Relaxed point defects in Ga3MgGeP5 (I-42d)

Each is one defect in a periodic cell, named by the atoms that it adds and removes. Nearby atoms may have rearranged, and its site needn't be the most stable one. Unless it was free, the lattice is the bulk crystal's, which may come from another functional.

Mg in place of one P atom (Ga48Ge16Mg17P79, charge -2, atomic moments summing to 0.5 μB), loosely relaxed in r2SCAN:
160
Lattice="11.0938 0 0 5.5469 11.0938 0 2.7735 -2.7735 27.2256" pbc="T T T"
Ga 11.081 0.007 0.03
Ga 2.752 2.76 0.039
Ga 8.266 2.769 0.042
Ga 5.508 5.502 0.032
Ga 11.072 5.55 0.025
Ga 8.298 8.304 0.007
Ga 13.835 8.309 0.006
P 9.603 4.235 1.332
P 6.994 6.815 1.31
P 12.559 6.83 1.335
P 9.621 9.778 1.295
P 15.123 9.804 1.313
P 1.463 1.28 1.362
P 6.894 1.332 1.357
P 4.046 4.216 1.38
Mg 5.476 8.265 2.639
Ge 8.251 0.018 2.722
Mg 11.13 2.836 2.728
Mg 11.089 8.319 2.669
Ge 2.805 -0.038 2.776
Ge 8.293 5.531 2.77
Ge 13.778 5.469 2.838
Mg 5.381 2.716 2.872
P 9.603 1.362 4.026
P 6.981 9.636 4.008
P 6.957 4.188 4.139
P 4.094 6.856 4.118
P 9.636 6.914 4.094
P 12.528 9.739 4.113
P 3.868 1.332 4.333
P 12.577 4.1 4.264
Ga 11.242 0.133 5.177
Ga 5.53 0.011 5.397
Ga 11.11 5.542 5.352
Ga 8.344 2.787 5.479
Ga 5.504 5.509 5.499
Ga 8.338 8.342 5.478
Ga 13.857 8.286 5.461
Ga 1.948 1.851 6.104
P 15.349 9.756 6.693
P 6.89 1.411 6.787
P 4.163 4.075 6.759
P 9.745 4.245 6.775
P 12.474 6.891 6.8
P 6.897 6.965 6.784
P 9.862 9.653 6.793
Mg 11.469 0.345 7.775
Ga 2.986 0.153 7.935
Ga 11.373 2.98 7.914
Ga 8.358 0.052 8.065
Ga 5.577 2.871 8.147
Ga 13.998 5.536 8.071
Ga 8.337 5.595 8.106
Ga 5.593 8.367 8.142
Ga 11.179 8.298 8.157
P 9.776 1.541 9.367
P 7.112 9.75 9.422
P 4.225 1.467 9.512
P 7.059 4.141 9.491
P 12.617 4.232 9.51
P 9.687 6.998 9.486
P 15.261 7.028 9.47
P 12.594 9.707 9.465
Ge 13.917 2.799 10.809
Ge 13.918 8.358 10.83
Mg 5.6 0.007 10.93
Mg 11.124 0.037 10.887
Ge 8.363 2.769 10.855
Mg 5.585 5.557 10.89
Mg 11.111 5.569 10.927
Ge 8.336 8.323 10.856
P 7.032 1.49 12.319
P 12.596 1.497 12.26
P 4.109 4.098 12.276
P 9.657 4.087 12.3
P 7.033 7.011 12.303
P 12.598 7.054 12.273
P 9.648 9.637 12.283
P 15.207 9.668 12.278
Ga 2.788 0.019 13.592
Ga 8.341 0.026 13.618
Ga 5.549 2.786 13.616
Ga 11.131 2.788 13.601
Ga 8.335 5.54 13.62
Ga 13.891 5.566 13.591
Ga 11.118 8.339 13.601
Ga 16.661 8.339 13.597
P 12.416 -1.292 14.94
P 9.823 1.322 14.949
P 12.423 4.261 14.943
P 9.812 6.864 14.941
P 15.351 6.873 14.94
P 6.866 -1.293 14.951
P 4.245 1.314 14.954
P 6.857 4.243 14.961
Mg 8.333 2.773 16.298
Mg 13.871 2.782 16.302
Mg 8.331 8.325 16.29
Mg 13.873 8.325 16.3
Ge 5.554 0.01 16.368
Ge 11.109 0.006 16.368
Ge 5.553 5.559 16.365
Ge 11.107 5.556 16.363
P 4.201 -1.33 17.738
P 9.749 -1.328 17.74
P 6.901 1.344 17.744
P 12.449 1.343 17.747
P 9.749 4.222 17.737
P 15.294 4.223 17.741
P 6.9 6.894 17.74
P 12.447 6.891 17.746
Ga 8.318 0.002 19.104
Ga 13.868 0.002 19.102
Ga 5.546 2.781 19.052
Ga 11.091 2.778 19.051
Ga 13.865 5.549 19.104
Ga 8.318 5.552 19.1
Ga 11.091 8.324 19.053
Ga 16.64 8.326 19.052
P 6.929 -1.43 20.426
P 12.478 -1.43 20.425
P 4.155 1.436 20.422
P 9.701 1.436 20.422
P 6.932 4.12 20.423
P 12.479 4.113 20.425
P 9.703 6.98 20.423
P 15.252 6.98 20.421
Ga 5.532 -0.001 21.746
Ga 11.084 0 21.743
Ga 11.087 5.544 21.742
Ga 16.634 5.547 21.747
Ga 8.311 2.771 21.796
Ga 13.859 2.768 21.801
Ga 8.312 8.317 21.797
Ga 13.861 8.317 21.792
P 4.1 -1.332 23.109
P 9.659 -1.337 23.1
P 6.957 1.333 23.101
P 12.504 1.33 23.109
P 9.659 4.211 23.104
P 15.207 4.211 23.106
P 6.967 6.873 23.109
P 12.508 6.879 23.1
Ge 8.301 -0.008 24.473
Ge 13.844 -0.001 24.497
Ge 8.306 5.532 24.491
Ge 13.852 5.545 24.478
Mg 11.067 8.309 24.542
Mg 16.635 8.32 24.545
Mg 5.526 2.762 24.556
Mg 11.072 2.764 24.553
P 6.979 -1.305 25.88
P 12.532 -1.308 25.921
P 9.595 1.298 25.895
P 15.152 1.301 25.915
P 6.997 4.223 25.91
P 12.547 4.231 25.89
P 9.6 6.851 25.906
P 15.156 6.859 25.886
Ga 8.287 -2.769 27.208

Mg in place of one Ga atom (Ga47Ge16Mg17P80, charge -1), relaxed in r2SCAN:
160
Lattice="11.0938 0 0 5.5469 11.0938 0 2.7735 -2.7735 27.2256" pbc="T T T"
Ga 2.774 2.771 0.036
Ga 8.324 8.322 0.001
Ga 13.862 8.316 0
P 7.019 1.303 1.326
P 4.092 4.247 1.347
P 9.623 4.243 1.326
P 7.013 6.847 1.329
P 12.562 6.847 1.34
P 9.623 9.793 1.34
P 15.174 9.791 1.327
P 1.454 1.298 1.35
Ge 8.322 -0.001 2.748
Mg 5.556 2.768 2.686
Mg 11.085 2.779 2.688
Ge 8.32 5.545 2.749
Mg 5.546 8.32 2.678
Mg 11.093 8.321 2.684
Ge 2.769 -0.002 2.761
Ge 13.872 5.548 2.758
P 9.652 1.35 4.128
P 4.108 1.351 4.127
P 6.99 4.193 4.128
P 12.537 4.194 4.128
P 4.108 6.902 4.13
P 9.653 6.898 4.126
P 6.986 9.736 4.13
P 12.536 9.742 4.125
Ga 5.549 -0.001 5.431
Ga 11.094 -0.001 5.432
Ga 5.55 5.547 5.43
Ga 11.095 5.547 5.43
Ga 2.777 2.772 5.491
Ga 8.323 2.772 5.491
Ga 8.322 8.317 5.492
Ga 13.869 8.322 5.491
P 6.885 1.386 6.808
P 12.434 1.384 6.806
P 4.211 4.162 6.807
P 9.758 4.16 6.808
P 6.887 6.931 6.81
P 12.433 6.933 6.807
P 9.757 9.707 6.807
P 15.301 9.709 6.809
Ga 2.773 -0.002 8.121
Ga 8.319 0 8.122
Ga 8.322 5.544 8.123
Ga 13.868 5.546 8.121
Ga 5.547 2.774 8.179
Ga 11.095 2.771 8.178
Ga 5.547 8.32 8.178
Ga 11.095 8.319 8.179
P 4.105 1.423 9.486
P 9.653 1.422 9.487
P 6.986 4.125 9.489
P 12.532 4.126 9.486
P 9.653 6.97 9.487
P 15.2 6.97 9.486
P 6.985 9.672 9.488
P 12.533 9.671 9.488
Mg 5.545 0.002 10.922
Mg 11.093 0.001 10.927
Ge 8.321 2.774 10.855
Ge 13.865 2.774 10.853
Mg 5.545 5.548 10.926
Mg 11.093 5.548 10.926
Ge 8.318 8.32 10.853
Ge 13.868 8.321 10.853
P 7.016 1.467 12.275
P 12.558 1.474 12.28
P 4.078 4.076 12.277
P 9.626 4.077 12.281
P 7.014 7.017 12.28
P 12.562 7.018 12.276
P 9.624 9.627 12.274
P 15.176 9.623 12.28
Ga 2.769 0 13.609
Ga 8.324 0.002 13.611
Ga 5.545 2.767 13.604
Ga 11.093 2.776 13.617
Ga 8.321 5.548 13.614
Ga 13.867 5.548 13.612
Ga 11.095 8.327 13.604
Ga 16.642 8.319 13.615
P 6.854 -1.303 14.929
P 12.393 -1.301 14.938
P 4.24 1.303 14.929
P 9.794 1.303 14.939
P 6.848 4.233 14.928
P 12.397 4.246 14.937
P 15.338 6.85 14.937
P 9.791 6.864 14.929
Mg 8.326 2.776 16.299
Mg 13.858 2.765 16.301
Mg 8.313 8.321 16.301
Mg 13.877 8.331 16.301
Ge 5.548 0.001 16.356
Ge 11.094 0.002 16.38
Ge 5.545 5.532 16.362
Ge 11.097 5.566 16.361
P 4.207 -1.335 17.714
P 9.741 -1.324 17.742
P 6.886 1.339 17.713
P 12.444 1.33 17.743
P 9.749 4.234 17.713
P 15.278 4.212 17.729
P 6.889 6.866 17.716
P 12.455 6.887 17.73
Ga 5.54 2.776 19.041
Ga 11.07 2.783 19.035
Ga 11.097 8.32 19.043
Ga 16.658 8.317 19.037
Ga 8.305 0.029 19.099
Ga 13.878 -0.026 19.099
Ga 8.319 5.549 19.099
Ga 13.868 5.55 19.113
P 12.551 -1.501 20.359
P 6.927 -1.432 20.412
P 4.163 1.434 20.412
P 9.633 1.506 20.36
P 6.9 4.145 20.414
P 12.488 4.096 20.415
P 9.735 6.954 20.416
P 15.243 7.004 20.42
Ga 5.546 0.002 21.73
Mg 11.093 0.003 21.732
Ga 11.092 5.505 21.734
Ga 16.639 5.591 21.735
Ga 8.279 2.784 21.758
Ga 13.895 2.782 21.808
Ga 8.356 8.315 21.76
Ga 13.832 8.315 21.811
P 4.14 -1.335 23.102
P 6.952 1.338 23.101
P 9.653 4.186 23.096
P 15.241 4.243 23.098
P 6.987 6.908 23.097
P 12.488 6.851 23.1
P 9.58 -1.383 23.157
P 12.608 1.385 23.159
Ge 8.282 -0.027 24.472
Ge 13.904 0.026 24.476
Mg 5.542 2.779 24.538
Mg 11.108 2.763 24.535
Ge 8.319 5.545 24.452
Ge 13.865 5.547 24.462
Mg 11.095 8.316 24.539
Mg 16.625 8.332 24.535
P 6.988 -1.305 25.931
P 12.577 -1.296 25.888
P 9.609 1.295 25.885
P 15.201 1.305 25.931
P 7.017 4.246 25.898
P 12.563 4.245 25.906
P 9.622 6.845 25.898
P 15.169 6.848 25.905
Ga 2.772 -2.771 27.213
Ga 8.317 -2.774 27.222
Ga 11.094 0.001 27.205
Ga 8.323 2.77 27.212
Ga 13.871 2.773 27.221

Mg in place of one Ge atom (Ga48Ge15Mg17P80, charge -2), relaxed in r2SCAN:
160
Lattice="11.0938 0 0 5.5469 11.0938 0 2.7735 -2.7735 27.2256" pbc="T T T"
Ga 5.549 0 0.002
Ga 11.09 -0.001 -0.001
Ga 2.774 2.773 0.001
Ga 8.32 2.773 0.01
Ga 5.551 5.547 -0.002
Ga 11.092 5.545 0.001
Ga 8.318 8.32 0.003
Ga 13.869 8.32 0.002
P 1.47 1.299 1.329
P 7.011 1.303 1.338
P 4.079 4.247 1.329
P 9.627 4.245 1.338
P 7.016 6.847 1.335
P 12.561 6.847 1.331
P 9.628 9.789 1.332
P 15.171 9.792 1.334
Mg 5.544 2.777 2.685
Mg 11.096 2.77 2.682
Mg 5.549 8.323 2.682
Mg 11.095 8.318 2.685
Ge 2.775 -0.002 2.754
Ge 8.318 -0.001 2.757
Ge 8.321 5.546 2.759
Ge 13.869 5.548 2.755
P 9.654 1.35 4.119
P 4.106 1.353 4.118
P 6.989 4.193 4.122
P 12.535 4.193 4.117
P 4.11 6.901 4.117
P 9.655 6.898 4.122
P 6.99 9.742 4.12
P 12.536 9.738 4.122
Ga 5.548 0 5.426
Ga 11.096 0 5.428
Ga 5.549 5.549 5.427
Ga 11.097 5.545 5.428
Ga 2.772 2.772 5.489
Ga 8.325 2.771 5.491
Ga 8.322 8.32 5.49
Ga 13.874 8.32 5.49
P 6.892 1.378 6.793
P 12.429 1.386 6.796
P 4.208 4.162 6.789
P 9.761 4.157 6.796
P 6.882 6.938 6.796
P 12.436 6.932 6.791
P 9.751 9.715 6.793
P 15.307 9.709 6.797
Ga 2.765 0 8.123
Ga 8.329 -0.003 8.125
Ga 8.32 5.545 8.106
Ga 13.867 5.544 8.117
Ga 5.546 2.766 8.157
Ga 11.096 2.773 8.183
Ga 5.546 8.321 8.183
Ga 11.096 8.326 8.158
P 6.982 4.12 9.444
P 9.657 6.975 9.444
P 4.097 1.433 9.46
P 9.657 1.423 9.484
P 12.539 4.127 9.475
P 15.193 6.967 9.473
P 6.983 9.672 9.484
P 12.544 9.659 9.461
Ge 8.306 2.786 10.842
Ge 8.331 8.308 10.84
Mg 5.548 0.001 10.869
Ge 13.864 2.773 10.863
Mg 5.537 5.523 10.896
Mg 11.1 5.572 10.898
Ge 13.87 8.321 10.864
Mg 11.094 0.001 10.954
P 6.966 1.488 12.224
P 9.625 4.112 12.219
P 7.016 6.98 12.219
P 9.675 9.606 12.22
P 12.577 1.474 12.278
P 4.078 4.085 12.282
P 12.562 7.008 12.281
P 15.16 9.62 12.278
Ga 2.791 -0.067 13.581
Ga 8.305 0.067 13.583
Ga 5.542 2.774 13.622
Ga 11.034 2.771 13.581
Ga 8.322 5.548 13.594
Ga 13.869 5.548 13.637
Ga 11.099 8.32 13.621
Ga 16.703 8.322 13.582
P 12.448 -1.348 14.845
P 9.741 1.349 14.844
P 6.858 -1.291 14.926
P 4.235 1.292 14.926
P 12.383 4.22 14.927
P 6.852 4.253 14.942
P 9.79 6.843 14.944
P 15.354 6.876 14.928
Mg 8.335 2.746 16.264
Mg 13.855 2.754 16.32
Mg 8.306 8.349 16.266
Mg 13.88 8.343 16.319
Ge 5.547 0.001 16.368
Mg 11.094 0 16.406
Ge 11.086 5.521 16.371
Ge 5.556 5.573 16.37
P 15.298 4.223 17.727
P 12.434 6.876 17.727
P 4.182 -1.316 17.751
P 6.911 1.319 17.751
P 9.743 4.186 17.755
P 6.895 6.911 17.756
P 9.664 -1.402 17.853
P 12.523 1.406 17.852
Ga 5.552 2.767 19.036
Ga 11.086 8.329 19.037
Ga 8.309 -0.053 19.138
Ga 13.882 0.06 19.139
Ga 11.147 2.781 19.08
Ga 8.321 5.549 19.089
Ga 13.867 5.549 19.101
Ga 16.586 8.318 19.081
P 12.486 -1.437 20.429
P 9.703 1.443 20.43
P 6.934 4.113 20.423
P 9.705 6.985 20.427
P 6.892 -1.44 20.471
P 4.206 1.441 20.476
P 12.484 4.148 20.469
P 15.25 6.949 20.47
Ga 11.093 0.002 21.713
Ga 16.634 5.521 21.748
Ga 11.099 5.573 21.749
Ga 5.55 -0.001 21.784
Ga 8.326 2.775 21.786
Ga 13.876 2.779 21.798
Ga 8.312 8.322 21.786
Ga 13.858 8.317 21.799
P 4.111 -1.337 23.13
P 9.679 -1.333 23.105
P 6.983 1.341 23.132
P 12.51 1.336 23.105
P 9.672 4.223 23.111
P 15.218 4.204 23.142
P 6.967 6.871 23.11
P 12.512 6.894 23.14
Ge 8.336 0.001 24.467
Ge 13.852 0 24.466
Mg 11.094 2.777 24.532
Ge 8.319 5.547 24.465
Ge 13.865 5.549 24.477
Mg 16.641 8.317 24.532
Mg 5.548 2.763 24.559
Mg 11.09 8.334 24.56
P 7.029 -1.296 25.909
P 12.555 -1.305 25.908
P 9.633 1.306 25.908
P 15.161 1.296 25.909
P 7.02 4.243 25.907
P 12.561 4.24 25.909
P 9.62 6.85 25.907
P 15.173 6.853 25.908

Mg in place of one Ge atom (Ga48Ge15Mg17P80, charge -1, atomic moments summing to 0.5 μB), relaxed in r2SCAN:
160
Lattice="11.0938 0 0 5.5469 11.0938 0 2.7735 -2.7735 27.2256" pbc="T T T"
Ga 5.55 0.002 0.004
Ga 2.775 2.774 0.005
Ga 8.321 2.773 0.011
Ga 5.553 5.548 -0.002
Ga 11.092 5.544 0.002
Ga 8.318 8.318 0.004
Ga 13.869 8.321 0.005
Ga 16.635 11.092 -0.002
P 1.47 1.296 1.327
P 7.012 1.305 1.339
P 4.08 4.249 1.329
P 9.628 4.244 1.337
P 7.016 6.846 1.335
P 12.561 6.848 1.33
P 9.627 9.789 1.33
P 15.169 9.795 1.335
Mg 5.544 2.778 2.684
Mg 11.1 2.77 2.678
Mg 5.547 8.322 2.678
Mg 11.094 8.319 2.683
Ge 2.774 -0.004 2.752
Ge 8.32 0.004 2.757
Ge 8.322 5.545 2.756
Ge 13.868 5.548 2.753
P 4.105 1.351 4.116
P 9.659 1.353 4.119
P 6.991 4.194 4.122
P 12.536 4.193 4.117
P 4.108 6.902 4.117
P 9.652 6.899 4.122
P 6.986 9.741 4.118
P 12.535 9.741 4.119
Ga 5.548 0.001 5.422
Ga 11.095 0 5.427
Ga 11.095 5.544 5.422
Ga 5.55 5.551 5.421
Ga 2.771 2.769 5.483
Ga 8.328 2.773 5.486
Ga 8.316 8.32 5.484
Ga 13.872 8.325 5.484
P 6.894 1.381 6.79
P 12.429 1.385 6.799
P 4.21 4.16 6.78
P 9.759 4.16 6.798
P 6.883 6.936 6.798
P 12.432 6.936 6.782
P 9.747 9.714 6.789
P 15.306 9.709 6.8
Ga 2.769 0.001 8.115
Ga 8.322 -0.003 8.117
Ga 5.55 2.769 8.145
Ga 8.319 5.546 8.106
Ga 13.866 5.545 8.087
Ga 11.089 8.323 8.145
Ga 11.096 2.773 8.177
Ga 5.546 8.321 8.178
P 4.113 1.431 9.455
P 9.652 1.424 9.481
P 6.981 4.12 9.454
P 12.543 4.137 9.462
P 9.657 6.974 9.454
P 15.189 6.957 9.46
P 6.985 9.672 9.483
P 12.526 9.66 9.456
Ge 8.308 2.781 10.839
Ge 13.892 2.797 10.824
Ge 8.328 8.312 10.838
Ge 13.845 8.3 10.826
Mg 5.546 0.001 10.884
Mg 11.094 0.004 10.936
Mg 5.539 5.536 10.898
Mg 11.099 5.56 10.899
P 6.986 1.479 12.245
P 12.594 1.501 12.229
P 9.619 4.104 12.239
P 7.018 6.991 12.239
P 9.655 9.613 12.242
P 15.145 9.596 12.226
P 4.088 4.089 12.283
P 12.554 7.006 12.282
Ga 2.794 -0.005 13.549
Ga 8.303 0 13.549
Ga 11.09 2.792 13.545
Ga 16.644 8.304 13.547
Ga 5.55 2.777 13.622
Ga 8.32 5.548 13.614
Ga 13.868 5.547 13.627
Ga 11.093 8.317 13.621
P 12.293 -1.2 14.77
P 9.894 1.202 14.768
P 6.859 -1.302 14.929
P 4.236 1.301 14.928
P 12.369 4.245 14.932
P 15.368 6.848 14.931
P 6.895 4.208 14.958
P 9.746 6.888 14.958
Mg 8.422 2.66 16.254
Mg 13.861 2.782 16.311
Mg 13.876 8.312 16.311
Mg 8.218 8.436 16.256
Ge 5.547 0 16.369
Ge 5.582 5.548 16.379
Ge 11.058 5.546 16.377
Mg 11.093 0.003 16.634
P 4.169 -1.309 17.741
P 6.924 1.312 17.739
P 9.741 4.179 17.746
P 15.308 4.224 17.731
P 6.899 6.915 17.747
P 12.424 6.872 17.73
P 9.619 -1.449 17.89
P 12.568 1.454 17.89
Ga 5.562 2.766 19.037
Ga 11.076 8.328 19.038
Ga 11.142 2.797 19.103
Ga 8.321 5.547 19.093
Ga 13.866 5.549 19.109
Ga 16.59 8.297 19.102
Ga 8.29 -0.057 19.164
Ga 13.899 0.064 19.165
P 12.486 -1.434 20.427
P 9.703 1.436 20.431
P 6.934 4.114 20.421
P 9.706 6.981 20.424
P 6.881 -1.446 20.479
P 4.219 1.446 20.484
P 12.481 4.158 20.477
P 15.253 6.937 20.479
Ga 11.095 0.001 21.726
Ga 5.552 -0.001 21.796
Ga 8.328 2.776 21.789
Ga 13.879 2.784 21.803
Ga 16.634 5.512 21.765
Ga 11.101 5.581 21.765
Ga 8.312 8.321 21.789
Ga 13.857 8.311 21.805
P 4.11 -1.338 23.129
P 9.674 -1.334 23.104
P 6.988 1.34 23.132
P 12.516 1.334 23.103
P 9.673 4.223 23.109
P 15.219 4.197 23.15
P 6.968 6.871 23.108
P 12.512 6.899 23.15
Ge 8.339 0.003 24.474
Ge 13.852 -0.004 24.472
Mg 11.099 2.778 24.531
Ge 8.32 5.547 24.469
Ge 13.866 5.549 24.483
Mg 16.639 8.316 24.532
Mg 5.553 2.759 24.569
Mg 11.088 8.337 24.57
P 7.029 -1.294 25.91
P 12.552 -1.307 25.906
P 9.639 1.309 25.906
P 15.161 1.294 25.909
P 7.021 4.245 25.908
P 12.562 4.24 25.908
P 9.619 6.849 25.909
P 15.174 6.854 25.91

Ga in place of one P atom (Ga49Ge16Mg16P79, charge -2), relaxed in r2SCAN:
160
Lattice="11.0938 0 0 5.5469 11.0938 0 2.7735 -2.7735 27.2256" pbc="T T T"
Ga 11.097 0.004 0.02
Ga 2.769 2.774 0.017
Ga 8.327 2.773 0.004
Ga 11.094 5.547 0.011
Ga 8.321 8.317 0.009
P 1.475 1.299 1.339
P 6.994 1.299 1.284
P 9.639 4.233 1.337
P 4.073 4.257 1.321
P 7.021 6.83 1.313
P 12.567 6.875 1.296
P 9.624 9.794 1.314
P 15.158 9.798 1.318
Ge 8.288 0.012 2.745
Mg 5.557 2.779 2.673
Mg 11.107 2.762 2.738
Ge 13.853 5.571 2.75
Mg 5.547 8.314 2.664
Mg 11.09 8.321 2.682
Ge 2.79 -0.004 2.779
Ge 8.332 5.545 2.768
P 9.625 1.321 4.102
P 4.149 1.353 4.099
P 6.992 4.198 4.122
P 12.578 4.206 4.111
P 4.112 6.909 4.113
P 9.67 6.894 4.125
P 6.994 9.706 4.083
P 12.533 9.726 4.117
Ga 5.553 -0.008 5.43
Ga 11.097 -0.001 5.427
Ga 11.1 5.51 5.433
Ga 5.57 5.573 5.44
Ga 2.784 2.766 5.531
Ga 8.34 2.769 5.498
Ga 8.344 8.346 5.488
Ga 13.86 8.299 5.508
P 6.888 1.388 6.805
Ga 12.407 1.391 6.809
P 4.258 4.187 6.798
P 9.735 4.182 6.827
P 12.443 6.89 6.81
P 6.894 6.976 6.797
P 9.803 9.684 6.818
P 15.276 9.693 6.786
Ga 2.784 0.013 8.081
Ga 8.334 0.011 8.115
Ga 13.893 5.523 8.123
Ga 8.312 5.572 8.1
Ga 5.555 2.784 8.182
Ga 11.1 2.784 8.187
Ga 11.119 8.292 8.166
Ga 5.552 8.357 8.172
P 4.153 1.423 9.513
P 9.627 1.456 9.51
P 6.986 4.145 9.494
P 12.547 4.166 9.532
P 9.659 6.959 9.496
P 15.216 6.979 9.486
P 7.031 9.659 9.495
P 12.536 9.67 9.489
Ge 13.886 2.776 10.83
Ge 13.878 8.326 10.839
Mg 5.556 -0.005 10.938
Mg 11.108 0.011 10.869
Ge 8.287 2.763 10.861
Mg 5.538 5.546 10.926
Mg 11.093 5.552 10.945
Ge 8.305 8.294 10.856
P 6.995 1.475 12.328
P 12.569 1.473 12.272
P 4.079 4.071 12.301
P 9.61 4.068 12.293
P 7.017 6.99 12.311
P 12.567 7.038 12.296
P 9.619 9.609 12.288
P 15.186 9.637 12.276
Ga 2.767 -0.006 13.592
Ga 8.323 0 13.608
Ga 5.528 2.77 13.636
Ga 11.095 2.766 13.591
Ga 8.317 5.528 13.629
Ga 13.867 5.55 13.601
Ga 11.093 8.329 13.613
Ga 16.639 8.317 13.598
P 12.395 -1.311 14.942
P 9.797 1.303 14.946
P 12.395 4.239 14.937
P 15.334 6.856 14.947
P 6.849 -1.303 14.955
P 4.221 1.296 14.958
P 6.845 4.229 14.971
P 9.793 6.849 14.951
Mg 8.326 2.763 16.301
Mg 13.857 2.777 16.298
Mg 8.319 8.318 16.29
Mg 13.864 8.32 16.298
Ge 5.542 0.002 16.368
Ge 11.097 -0.003 16.363
Ge 11.097 5.544 16.362
Ge 5.544 5.551 16.368
P 4.193 -1.338 17.74
P 9.742 -1.334 17.74
P 6.897 1.332 17.745
P 12.444 1.331 17.743
P 9.744 4.213 17.74
P 15.287 4.215 17.741
P 6.897 6.884 17.742
P 12.445 6.878 17.743
Ga 5.546 2.776 19.044
Ga 11.093 2.772 19.045
Ga 11.092 8.318 19.043
Ga 16.639 8.322 19.046
Ga 8.32 -0.002 19.104
Ga 13.869 0 19.103
Ga 8.32 5.548 19.1
Ga 13.867 5.546 19.104
P 6.933 -1.438 20.419
P 12.479 -1.434 20.419
P 4.162 1.435 20.419
P 9.706 1.436 20.42
P 6.933 4.114 20.419
P 12.478 4.112 20.419
P 9.706 6.982 20.418
P 15.253 6.983 20.421
Ga 5.549 0.001 21.735
Ga 11.094 0.003 21.735
Ga 11.091 5.547 21.733
Ga 16.641 5.549 21.736
Ga 8.319 2.775 21.792
Ga 13.867 2.773 21.79
Ga 8.319 8.322 21.79
Ga 13.866 8.319 21.793
P 4.124 -1.332 23.093
P 9.671 -1.331 23.094
P 6.969 1.336 23.097
P 12.517 1.334 23.098
P 9.67 4.216 23.097
P 15.218 4.212 23.095
P 6.97 6.883 23.097
P 12.513 6.878 23.095
Ge 8.318 -0.001 24.467
Ge 13.871 0.002 24.47
Mg 5.546 2.774 24.543
Mg 11.092 2.774 24.539
Ge 13.863 5.542 24.465
Ge 8.323 5.552 24.471
Mg 11.085 8.316 24.536
Mg 16.646 8.331 24.537
P 6.998 -1.299 25.878
P 12.574 -1.306 25.891
P 9.624 1.304 25.886
P 15.172 1.308 25.894
P 7.018 4.245 25.884
P 12.562 4.237 25.892
P 9.623 6.854 25.898
P 15.162 6.865 25.866
Ga 8.318 2.768 27.221
Ga 16.639 5.567 27.205
Ga 13.846 8.321 27.204
